Relaxed structures from a DFT study of Ir(cyclo[C(CH2)CHCHCHCH])(chd) adsorbed on Ir(211)

They can include metastable forms and reference structures, such as a clean host or a free molecule. Learned potentials proposed many of the starting structures, and made any amorphous part.

A slab (C12H14Ir121), relaxed in rev-vdW-DF2 with the first 60 atoms held:
147
Lattice="13.643 0 0 -2.7286 13.3674 0 0 0 25" pbc="T T F"
Ir 6.822 0 6
Ir -0.273 1.337 6
Ir 6.276 2.674 6
Ir -0.819 4.01 6
Ir 5.73 5.347 6
Ir -1.364 6.684 6
Ir 5.184 8.02 6
Ir -1.91 9.357 6
Ir 4.639 10.694 6
Ir -2.456 12.031 6
Ir 2.183 0.446 6.788
Ir 8.732 1.782 6.788
Ir 1.637 3.119 6.788
Ir 8.186 4.456 6.788
Ir 1.091 5.792 6.788
Ir 7.64 7.129 6.788
Ir 0.546 8.466 6.788
Ir 7.094 9.803 6.788
Ir 0 11.139 6.788
Ir 6.549 12.476 6.788
Ir 11.187 0.891 7.575
Ir 4.093 2.228 7.575
Ir 10.642 3.565 7.575
Ir 3.547 4.901 7.575
Ir 10.096 6.238 7.575
Ir 3.002 7.575 7.575
Ir 9.55 8.912 7.575
Ir 2.456 10.248 7.575
Ir 9.004 11.585 7.575
Ir 1.91 12.922 7.575
Ir 0 0 8.363
Ir 6.549 1.337 8.363
Ir -0.546 2.674 8.363
Ir 6.003 4.01 8.363
Ir -1.091 5.347 8.363
Ir 5.457 6.684 8.363
Ir -1.637 8.02 8.363
Ir 4.912 9.357 8.363
Ir -2.183 10.694 8.363
Ir 4.366 12.031 8.363
Ir 9.004 0.446 9.151
Ir 1.91 1.782 9.151
Ir 8.459 3.119 9.151
Ir 1.364 4.456 9.151
Ir 7.913 5.792 9.151
Ir 0.819 7.129 9.151
Ir 7.367 8.466 9.151
Ir 0.273 9.803 9.151
Ir 6.822 11.139 9.151
Ir -0.273 12.476 9.151
Ir 4.366 0.891 9.938
Ir 10.914 2.228 9.938
Ir 3.82 3.565 9.938
Ir 10.369 4.901 9.938
Ir 3.274 6.238 9.938
Ir 9.823 7.575 9.938
Ir 2.729 8.912 9.938
Ir 9.277 10.248 9.938
Ir 2.183 11.585 9.938
Ir 8.732 12.922 9.938
Ir 13.357 1.335 10.717
Ir 6.247 2.669 10.716
Ir 12.8 4.005 10.722
Ir 5.699 5.34 10.72
Ir 12.256 6.681 10.721
Ir 5.157 8.009 10.705
Ir 11.709 9.354 10.726
Ir 4.614 10.681 10.707
Ir 11.156 12.028 10.729
Ir 4.067 13.364 10.713
Ir 7.063 9.793 11.449
Ir 2.157 0.437 11.463
Ir 8.704 1.77 11.465
Ir 1.609 3.114 11.455
Ir 8.145 4.452 11.457
Ir 1.059 5.784 11.464
Ir 7.61 7.124 11.451
Ir 0.517 8.468 11.466
Ir -0.032 11.137 11.466
Ir 6.521 12.47 11.462
Ir 11.205 0.878 12.278
Ir 4.088 2.222 12.276
Ir 10.651 3.559 12.261
Ir 3.562 4.893 12.284
Ir 10.105 6.259 12.263
Ir 3.001 7.574 12.268
Ir 9.558 8.936 12.278
Ir 2.451 10.273 12.281
Ir 9.012 11.592 12.302
Ir 1.9 12.926 12.278
Ir 6.558 1.363 13.134
Ir 13.086 2.669 13.143
Ir 5.992 4.01 13.133
Ir -1.087 5.348 13.141
Ir 5.455 6.681 13.136
Ir 12.001 8.024 13.144
Ir 4.893 9.334 13.105
Ir 11.451 10.691 13.147
Ir 4.344 12.006 13.079
Ir -2.718 13.365 13.145
Ir 6.775 11.097 13.739
Ir 8.958 0.484 13.79
Ir 1.859 1.795 13.767
Ir 8.435 3.155 13.787
Ir 1.362 4.446 13.795
Ir 7.891 5.796 13.78
Ir 0.792 7.134 13.786
Ir 7.348 8.447 13.771
Ir 0.274 9.816 13.798
Ir -0.29 12.441 13.777
Ir 4.304 0.877 14.539
Ir 10.801 2.261 14.49
Ir 10.272 4.901 14.501
Ir 3.169 6.237 14.509
Ir 9.72 7.552 14.507
Ir 2.644 8.878 14.513
Ir 3.718 3.513 14.599
Ir 9.117 10.239 14.615
Ir 8.54 12.915 14.578
Ir 2.174 11.589 14.667
Ir 4.281 13.221 15.396
H 5.915 10.628 15.501
C 3.764 0.294 16.519
C 7.425 13.064 16.5
C 4.671 1.427 16.629
C 4.291 2.861 16.578
C 8.572 10.784 16.635
C 6.013 10.98 16.577
C 8.624 12.268 16.645
C 6.022 12.502 16.638
H 2.686 0.353 16.686
C 1.801 12.39 16.717
H 10.239 0.734 16.843
H 5.106 3.525 16.899
C 5.99 0.881 17.034
H 7.135 9.18 16.988
H 5.081 10.573 17.004
H 3.36 3.078 17.129
H 9.51 12.747 17.076
C 7.235 10.264 17.163
H 9.423 10.344 17.181
H 1.308 11.553 17.224
C 3.144 12.82 17.189
H 6.719 1.508 17.554
H 5.688 12.842 17.638
H 3.708 12.222 17.906
H 7.234 10.414 18.262

A slab (C12H14Ir121), relaxed in rev-vdW-DF2 with the first 60 atoms held:
147
Lattice="13.643 0 0 -2.7286 13.3674 0 0 0 25" pbc="T T F"
Ir 6.822 0 6
Ir -0.273 1.337 6
Ir 6.276 2.674 6
Ir -0.819 4.01 6
Ir 5.73 5.347 6
Ir -1.364 6.684 6
Ir 5.184 8.02 6
Ir -1.91 9.357 6
Ir 4.639 10.694 6
Ir -2.456 12.031 6
Ir 2.183 0.446 6.788
Ir 8.732 1.782 6.788
Ir 1.637 3.119 6.788
Ir 8.186 4.456 6.788
Ir 1.091 5.792 6.788
Ir 7.64 7.129 6.788
Ir 0.546 8.466 6.788
Ir 7.094 9.803 6.788
Ir 0 11.139 6.788
Ir 6.549 12.476 6.788
Ir 11.187 0.891 7.575
Ir 4.093 2.228 7.575
Ir 10.642 3.565 7.575
Ir 3.547 4.901 7.575
Ir 10.096 6.238 7.575
Ir 3.002 7.575 7.575
Ir 9.55 8.912 7.575
Ir 2.456 10.248 7.575
Ir 9.004 11.585 7.575
Ir 1.91 12.922 7.575
Ir 0 0 8.363
Ir 6.549 1.337 8.363
Ir -0.546 2.674 8.363
Ir 6.003 4.01 8.363
Ir -1.091 5.347 8.363
Ir 5.457 6.684 8.363
Ir -1.637 8.02 8.363
Ir 4.912 9.357 8.363
Ir -2.183 10.694 8.363
Ir 4.366 12.031 8.363
Ir 9.004 0.446 9.151
Ir 1.91 1.782 9.151
Ir 8.459 3.119 9.151
Ir 1.364 4.456 9.151
Ir 7.913 5.792 9.151
Ir 0.819 7.129 9.151
Ir 7.367 8.466 9.151
Ir 0.273 9.803 9.151
Ir 6.822 11.139 9.151
Ir -0.273 12.476 9.151
Ir 4.366 0.891 9.938
Ir 10.914 2.228 9.938
Ir 3.82 3.565 9.938
Ir 10.369 4.901 9.938
Ir 3.274 6.238 9.938
Ir 9.823 7.575 9.938
Ir 2.729 8.912 9.938
Ir 9.277 10.248 9.938
Ir 2.183 11.585 9.938
Ir 8.732 12.922 9.938
Ir 13.346 1.341 10.703
Ir 6.255 2.665 10.726
Ir 12.798 4.006 10.715
Ir 5.702 5.338 10.727
Ir 12.252 6.675 10.711
Ir 5.157 8.016 10.723
Ir 11.711 9.347 10.713
Ir 4.611 10.688 10.726
Ir 11.159 12.034 10.723
Ir 4.079 13.364 10.719
Ir 2.142 0.446 11.475
Ir 8.707 1.768 11.461
Ir 1.605 3.117 11.458
Ir 8.148 4.445 11.465
Ir 1.063 5.783 11.454
Ir 7.603 7.12 11.459
Ir 0.519 8.461 11.455
Ir 7.062 9.795 11.461
Ir -0.037 11.146 11.468
Ir 6.516 12.464 11.468
Ir 8.998 11.578 12.244
Ir 11.2 0.873 12.269
Ir 4.089 2.21 12.292
Ir 10.643 3.572 12.265
Ir 3.559 4.874 12.274
Ir 10.094 6.257 12.291
Ir 3.007 7.575 12.267
Ir 9.55 8.921 12.268
Ir 2.469 10.264 12.276
Ir 1.922 12.916 12.278
Ir 6.549 1.332 13.119
Ir 13.074 2.676 13.113
Ir 5.989 3.998 13.141
Ir 12.545 5.352 13.137
Ir 5.443 6.668 13.147
Ir -1.626 8.023 13.117
Ir -2.179 10.678 13.131
Ir 4.361 12.028 13.139
Ir 13.633 0.012 13.178
Ir 4.916 9.363 13.158
Ir 9.001 0.435 13.798
Ir 1.846 1.799 13.811
Ir 8.448 3.097 13.786
Ir 1.327 4.474 13.768
Ir 7.883 5.783 13.784
Ir 0.796 7.119 13.783
Ir 7.323 8.448 13.778
Ir 0.28 9.765 13.78
Ir 6.84 11.136 13.798
Ir -0.311 12.425 13.768
Ir 4.268 0.856 14.523
Ir 10.819 2.21 14.507
Ir 10.26 4.867 14.508
Ir 3.173 6.22 14.505
Ir 9.743 7.533 14.517
Ir 2.647 8.874 14.508
Ir 8.698 12.919 14.537
Ir 3.658 3.534 14.619
Ir 9.223 10.22 14.555
Ir 2.055 11.555 14.606
Ir -2.441 12.087 15.457
C 1.597 1.688 15.919
H 0.64 2.147 16.195
H -1.444 9.502 16.231
C 1.768 0.235 16.341
C 2.848 2.447 16.345
C 3.298 0.077 16.376
H 10.093 8.338 16.407
C 9.981 9.481 16.378
C 11.329 10.096 16.529
C 1.324 12.18 16.542
C 3.871 1.394 16.58
H 0.715 11.336 16.892
H 8.251 11.882 16.986
H 2.73 3.252 17.087
H 4.785 1.578 17.15
H 2.232 12.3 17.155
H 8.014 9.504 17.316
H 1.444 0.151 17.398
C -2.134 11.21 17.396
C 9.023 9.901 17.499
C 10.354 12.061 17.502
C 8.985 11.427 17.677
H -1.166 11.437 17.843
H 10.482 13.025 18.004
H 9.391 9.445 18.438
H 8.629 11.661 18.697

A slab (C12H14Ir121), relaxed in rev-vdW-DF2 with the first 60 atoms held:
147
Lattice="13.643 0 0 -2.7286 13.3674 0 0 0 25" pbc="T T F"
Ir 6.822 0 6
Ir -0.273 1.337 6
Ir 6.276 2.674 6
Ir -0.819 4.01 6
Ir 5.73 5.347 6
Ir -1.364 6.684 6
Ir 5.184 8.02 6
Ir -1.91 9.357 6
Ir 4.639 10.694 6
Ir -2.456 12.031 6
Ir 2.183 0.446 6.788
Ir 8.732 1.782 6.788
Ir 1.637 3.119 6.788
Ir 8.186 4.456 6.788
Ir 1.091 5.792 6.788
Ir 7.64 7.129 6.788
Ir 0.546 8.466 6.788
Ir 7.094 9.803 6.788
Ir 0 11.139 6.788
Ir 6.549 12.476 6.788
Ir 11.187 0.891 7.575
Ir 4.093 2.228 7.575
Ir 10.642 3.565 7.575
Ir 3.547 4.901 7.575
Ir 10.096 6.238 7.575
Ir 3.002 7.575 7.575
Ir 9.55 8.912 7.575
Ir 2.456 10.248 7.575
Ir 9.004 11.585 7.575
Ir 1.91 12.922 7.575
Ir 0 0 8.363
Ir 6.549 1.337 8.363
Ir -0.546 2.674 8.363
Ir 6.003 4.01 8.363
Ir -1.091 5.347 8.363
Ir 5.457 6.684 8.363
Ir -1.637 8.02 8.363
Ir 4.912 9.357 8.363
Ir -2.183 10.694 8.363
Ir 4.366 12.031 8.363
Ir 9.004 0.446 9.151
Ir 1.91 1.782 9.151
Ir 8.459 3.119 9.151
Ir 1.364 4.456 9.151
Ir 7.913 5.792 9.151
Ir 0.819 7.129 9.151
Ir 7.367 8.466 9.151
Ir 0.273 9.803 9.151
Ir 6.822 11.139 9.151
Ir -0.273 12.476 9.151
Ir 4.366 0.891 9.938
Ir 10.914 2.228 9.938
Ir 3.82 3.565 9.938
Ir 10.369 4.901 9.938
Ir 3.274 6.238 9.938
Ir 9.823 7.575 9.938
Ir 2.729 8.912 9.938
Ir 9.277 10.248 9.938
Ir 2.183 11.585 9.938
Ir 8.732 12.922 9.938
Ir 6.808 0 10.716
Ir 13.345 1.337 10.719
Ir 6.263 2.668 10.717
Ir 12.799 4.019 10.695
Ir 5.711 5.34 10.723
Ir 12.255 6.677 10.708
Ir 5.162 8.016 10.716
Ir 11.708 9.36 10.725
Ir 4.612 10.693 10.725
Ir 11.165 12.015 10.711
Ir 0.509 8.462 11.444
Ir 2.144 0.433 11.482
Ir 8.705 1.769 11.464
Ir 1.598 3.114 11.475
Ir 8.155 4.439 11.464
Ir 1.058 5.783 11.463
Ir 7.605 7.118 11.456
Ir 7.061 9.8 11.46
Ir -0.046 11.143 11.475
Ir 6.522 12.473 11.464
Ir 11.179 0.861 12.291
Ir 4.08 2.227 12.262
Ir 10.643 3.55 12.266
Ir 3.548 4.882 12.27
Ir 10.101 6.239 12.256
Ir 3.014 7.558 12.266
Ir 9.561 8.909 12.261
Ir 2.454 10.262 12.254
Ir 9.013 11.594 12.277
Ir 1.891 12.934 12.258
Ir -0.002 0.011 13.087
Ir 13.08 2.713 13.09
Ir 5.967 3.998 13.135
Ir 12.538 5.358 13.112
Ir 5.456 6.664 13.134
Ir -1.638 8.018 13.121
Ir 4.904 9.354 13.13
Ir 6.536 1.34 13.151
Ir 4.359 12.045 13.153
Ir 11.452 10.671 13.32
Ir 8.982 0.45 13.796
Ir 1.891 1.764 13.821
Ir 8.45 3.1 13.792
Ir 1.329 4.482 13.835
Ir 7.884 5.768 13.779
Ir 0.795 7.15 13.769
Ir 7.322 8.446 13.781
Ir 0.299 9.783 13.769
Ir 6.77 11.138 13.778
Ir -0.328 12.478 13.92
Ir 4.291 0.877 14.513
Ir 10.887 2.239 14.534
Ir 10.264 4.881 14.502
Ir 3.207 6.289 14.493
Ir 9.704 7.514 14.49
Ir 2.654 8.911 14.502
Ir 9.108 10.186 14.494
Ir 2.114 11.57 14.502
Ir 3.686 3.553 14.597
Ir 8.724 12.927 14.647
Ir -0.249 1.409 15.371
C -1.97 10.735 15.529
H -1.357 9.86 15.788
C -1.341 12.075 15.789
C 1.156 4.321 15.96
C 10.285 10.715 16.101
H 0.79 5.326 16.227
C 0.158 3.327 16.433
C 2.606 4.117 16.357
C 9.933 12.142 16.352
C -2.453 12.964 16.365
H 12.792 3.739 16.546
H -0.477 12.019 16.47
H 3.042 5.131 16.575
H 2.448 1.274 16.787
C 8.644 12.592 16.782
H 10.094 10.005 16.922
H 7.894 11.844 17.05
C 0.526 2.206 17.229
H 11.296 0.171 17.323
H -2.198 13.222 17.404
C 1.996 1.94 17.543
C 2.813 3.234 17.59
H 3.879 3.003 17.736
H -0.19 1.89 17.998
H 2.081 1.421 18.511
H 2.492 3.828 18.469

A slab (C12H14Ir121), relaxed in rev-vdW-DF2 with the first 60 atoms held:
147
Lattice="13.643 0 0 -2.7286 13.3674 0 0 0 25" pbc="T T F"
Ir 6.822 0 6
Ir -0.273 1.337 6
Ir 6.276 2.674 6
Ir -0.819 4.01 6
Ir 5.73 5.347 6
Ir -1.364 6.684 6
Ir 5.184 8.02 6
Ir -1.91 9.357 6
Ir 4.639 10.694 6
Ir -2.456 12.031 6
Ir 2.183 0.446 6.788
Ir 8.732 1.782 6.788
Ir 1.637 3.119 6.788
Ir 8.186 4.456 6.788
Ir 1.091 5.792 6.788
Ir 7.64 7.129 6.788
Ir 0.546 8.466 6.788
Ir 7.094 9.803 6.788
Ir 0 11.139 6.788
Ir 6.549 12.476 6.788
Ir 11.187 0.891 7.575
Ir 4.093 2.228 7.575
Ir 10.642 3.565 7.575
Ir 3.547 4.901 7.575
Ir 10.096 6.238 7.575
Ir 3.002 7.575 7.575
Ir 9.55 8.912 7.575
Ir 2.456 10.248 7.575
Ir 9.004 11.585 7.575
Ir 1.91 12.922 7.575
Ir 0 0 8.363
Ir 6.549 1.337 8.363
Ir -0.546 2.674 8.363
Ir 6.003 4.01 8.363
Ir -1.091 5.347 8.363
Ir 5.457 6.684 8.363
Ir -1.637 8.02 8.363
Ir 4.912 9.357 8.363
Ir -2.183 10.694 8.363
Ir 4.366 12.031 8.363
Ir 9.004 0.446 9.151
Ir 1.91 1.782 9.151
Ir 8.459 3.119 9.151
Ir 1.364 4.456 9.151
Ir 7.913 5.792 9.151
Ir 0.819 7.129 9.151
Ir 7.367 8.466 9.151
Ir 0.273 9.803 9.151
Ir 6.822 11.139 9.151
Ir -0.273 12.476 9.151
Ir 4.366 0.891 9.938
Ir 10.914 2.228 9.938
Ir 3.82 3.565 9.938
Ir 10.369 4.901 9.938
Ir 3.274 6.238 9.938
Ir 9.823 7.575 9.938
Ir 2.729 8.912 9.938
Ir 9.277 10.248 9.938
Ir 2.183 11.585 9.938
Ir 8.732 12.922 9.938
Ir 13.348 1.332 10.724
Ir 6.249 2.662 10.733
Ir 12.797 4.005 10.724
Ir 5.701 5.346 10.715
Ir 12.255 6.68 10.718
Ir 5.159 8.014 10.717
Ir 11.713 9.354 10.718
Ir 4.619 10.684 10.707
Ir 11.165 12.025 10.718
Ir 4.074 13.354 10.715
Ir 2.16 0.444 11.452
Ir 8.699 1.765 11.483
Ir 1.609 3.114 11.458
Ir 8.157 4.444 11.463
Ir 1.059 5.789 11.459
Ir 7.607 7.125 11.451
Ir 0.514 8.467 11.463
Ir 7.057 9.806 11.48
Ir -0.028 11.139 11.455
Ir 6.515 12.468 11.516
Ir 9.553 8.92 12.242
Ir 11.173 0.888 12.273
Ir 4.085 2.236 12.295
Ir 10.657 3.533 12.296
Ir 3.557 4.881 12.298
Ir 10.109 6.225 12.252
Ir 3.011 7.568 12.268
Ir 2.462 10.268 12.274
Ir 9.003 11.598 12.27
Ir 1.902 12.93 12.253
Ir 0.007 0.003 13.13
Ir 6.542 1.358 13.09
Ir 13.079 2.679 13.137
Ir 5.995 4.013 13.112
Ir -1.088 5.345 13.146
Ir 5.463 6.678 13.139
Ir 11.995 8.015 13.131
Ir 4.909 9.348 13.12
Ir 4.381 11.98 13.121
Ir -2.172 10.7 13.156
Ir 1.848 1.788 13.756
Ir 8.447 3.162 13.789
Ir 1.332 4.454 13.782
Ir 7.889 5.797 13.781
Ir 0.792 7.144 13.781
Ir 7.354 8.44 13.776
Ir 0.266 9.816 13.784
Ir -0.301 12.47 13.774
Ir 6.843 11.082 13.906
Ir 8.9 0.467 13.971
Ir 10.273 4.925 14.504
Ir 3.16 6.251 14.499
Ir 9.74 7.543 14.494
Ir 2.627 8.898 14.505
Ir 9.264 10.152 14.493
Ir 2.159 11.595 14.547
Ir 8.701 12.883 14.513
Ir 4.209 0.866 14.574
Ir 10.846 2.241 14.583
Ir 3.73 3.588 14.609
Ir 6.547 0.113 15.338
H 6.859 2.774 15.845
C 9.16 0.459 16.111
C 6.768 11.289 16.07
H 5.696 11.228 16.319
C 7.331 12.641 16.259
C 9.989 1.668 16.454
C 3.524 2.575 16.625
H 7.333 10.488 16.564
C 8.648 13.107 16.65
H 8.21 0.355 16.702
C 11.328 1.204 16.702
C 4.249 1.3 16.668
C 4.194 3.832 16.722
H 2.445 2.523 16.792
H 6.148 4.751 16.836
C 5.718 1.262 16.934
C 6.457 2.61 16.868
H 9.559 2.532 16.961
H 3.684 0.481 17.131
H 12.121 1.804 17.148
H 3.586 4.668 17.083
H 9.421 12.519 17.146
C 5.623 3.858 17.213
H 7.335 2.573 17.531
H 5.944 0.687 17.852
H 5.566 3.967 18.314

A slab (C12H14Ir121), relaxed in rev-vdW-DF2 with the first 60 atoms held:
147
Lattice="13.643 0 0 -2.7286 13.3674 0 0 0 25" pbc="T T F"
Ir 6.822 0 6
Ir -0.273 1.337 6
Ir 6.276 2.674 6
Ir -0.819 4.01 6
Ir 5.73 5.347 6
Ir -1.364 6.684 6
Ir 5.184 8.02 6
Ir -1.91 9.357 6
Ir 4.639 10.694 6
Ir -2.456 12.031 6
Ir 2.183 0.446 6.788
Ir 8.732 1.782 6.788
Ir 1.637 3.119 6.788
Ir 8.186 4.456 6.788
Ir 1.091 5.792 6.788
Ir 7.64 7.129 6.788
Ir 0.546 8.466 6.788
Ir 7.094 9.803 6.788
Ir 0 11.139 6.788
Ir 6.549 12.476 6.788
Ir 11.187 0.891 7.575
Ir 4.093 2.228 7.575
Ir 10.642 3.565 7.575
Ir 3.547 4.901 7.575
Ir 10.096 6.238 7.575
Ir 3.002 7.575 7.575
Ir 9.55 8.912 7.575
Ir 2.456 10.248 7.575
Ir 9.004 11.585 7.575
Ir 1.91 12.922 7.575
Ir 0 0 8.363
Ir 6.549 1.337 8.363
Ir -0.546 2.674 8.363
Ir 6.003 4.01 8.363
Ir -1.091 5.347 8.363
Ir 5.457 6.684 8.363
Ir -1.637 8.02 8.363
Ir 4.912 9.357 8.363
Ir -2.183 10.694 8.363
Ir 4.366 12.031 8.363
Ir 9.004 0.446 9.151
Ir 1.91 1.782 9.151
Ir 8.459 3.119 9.151
Ir 1.364 4.456 9.151
Ir 7.913 5.792 9.151
Ir 0.819 7.129 9.151
Ir 7.367 8.466 9.151
Ir 0.273 9.803 9.151
Ir 6.822 11.139 9.151
Ir -0.273 12.476 9.151
Ir 4.366 0.891 9.938
Ir 10.914 2.228 9.938
Ir 3.82 3.565 9.938
Ir 10.369 4.901 9.938
Ir 3.274 6.238 9.938
Ir 9.823 7.575 9.938
Ir 2.729 8.912 9.938
Ir 9.277 10.248 9.938
Ir 2.183 11.585 9.938
Ir 8.732 12.922 9.938
Ir 13.346 1.327 10.72
Ir 6.251 2.672 10.715
Ir 12.8 4.001 10.709
Ir 5.705 5.345 10.72
Ir 12.257 6.67 10.696
Ir 5.156 8.02 10.729
Ir 11.713 9.35 10.722
Ir 4.625 10.692 10.719
Ir 11.159 12.02 10.735
Ir 4.068 13.358 10.722
Ir 2.156 0.438 11.451
Ir 8.698 1.771 11.459
Ir 1.6 3.109 11.451
Ir 8.154 4.458 11.457
Ir 1.06 5.791 11.458
Ir 7.61 7.135 11.455
Ir 0.512 8.468 11.483
Ir 7.057 9.81 11.49
Ir -0.029 11.124 11.48
Ir 6.521 12.46 11.483
Ir 11.203 0.875 12.29
Ir 4.102 2.227 12.253
Ir 10.651 3.558 12.259
Ir 3.548 4.915 12.261
Ir 10.104 6.251 12.258
Ir 3.005 7.602 12.295
Ir 9.537 8.93 12.259
Ir 2.441 10.242 12.266
Ir 8.991 11.586 12.281
Ir 1.918 12.893 12.284
Ir 6.537 1.347 13.131
Ir 13.093 2.665 13.137
Ir 5.988 4.004 13.132
Ir -1.087 5.334 13.121
Ir 5.465 6.681 13.147
Ir -1.611 7.979 13.111
Ir 4.896 9.361 13.138
Ir 4.357 12.03 13.124
Ir -2.723 13.359 13.131
Ir -2.178 10.71 13.156
Ir 8.958 0.478 13.765
Ir 1.893 1.785 13.781
Ir 8.425 3.131 13.777
Ir 1.345 4.436 13.781
Ir 7.911 5.802 13.783
Ir 0.816 7.085 13.773
Ir 7.347 8.417 13.764
Ir -0.293 12.517 13.78
Ir 6.738 11.152 13.916
Ir 0.199 9.823 13.99
Ir 4.273 0.891 14.502
Ir 10.797 2.254 14.498
Ir 3.723 3.539 14.499
Ir 10.275 4.878 14.496
Ir 3.2 6.176 14.5
Ir 9.815 7.549 14.535
Ir 2.142 11.634 14.52
Ir 2.651 8.844 14.616
Ir 9.165 10.208 14.56
Ir 8.638 12.951 14.563
Ir 11.544 9.306 15.369
H 0.146 7.147 15.828
C 6.966 11.2 16.111
C 0.331 10.06 16.201
C 1.816 9.981 16.32
C 8.026 10.178 16.383
H -0.032 11.066 16.45
C 7.64 12.511 16.406
H 5.961 11.031 16.518
H 2.335 10.948 16.582
C 9.046 12.288 16.644
C 2.448 8.747 16.739
H 7.782 9.168 16.717
C 9.291 10.829 16.667
C 0.131 7.618 16.848
C -0.522 8.986 16.786
H 7.082 13.36 16.802
C 10.534 10.149 17.091
H 9.718 12.991 17.137
H 2.049 6.686 17.244
H 3.443 8.832 17.192
C 1.574 7.676 17.372
H -0.471 6.926 17.456
H 11.252 10.851 17.547
H -0.906 9.272 17.78
H 10.344 9.303 17.77
H 1.553 7.872 18.462
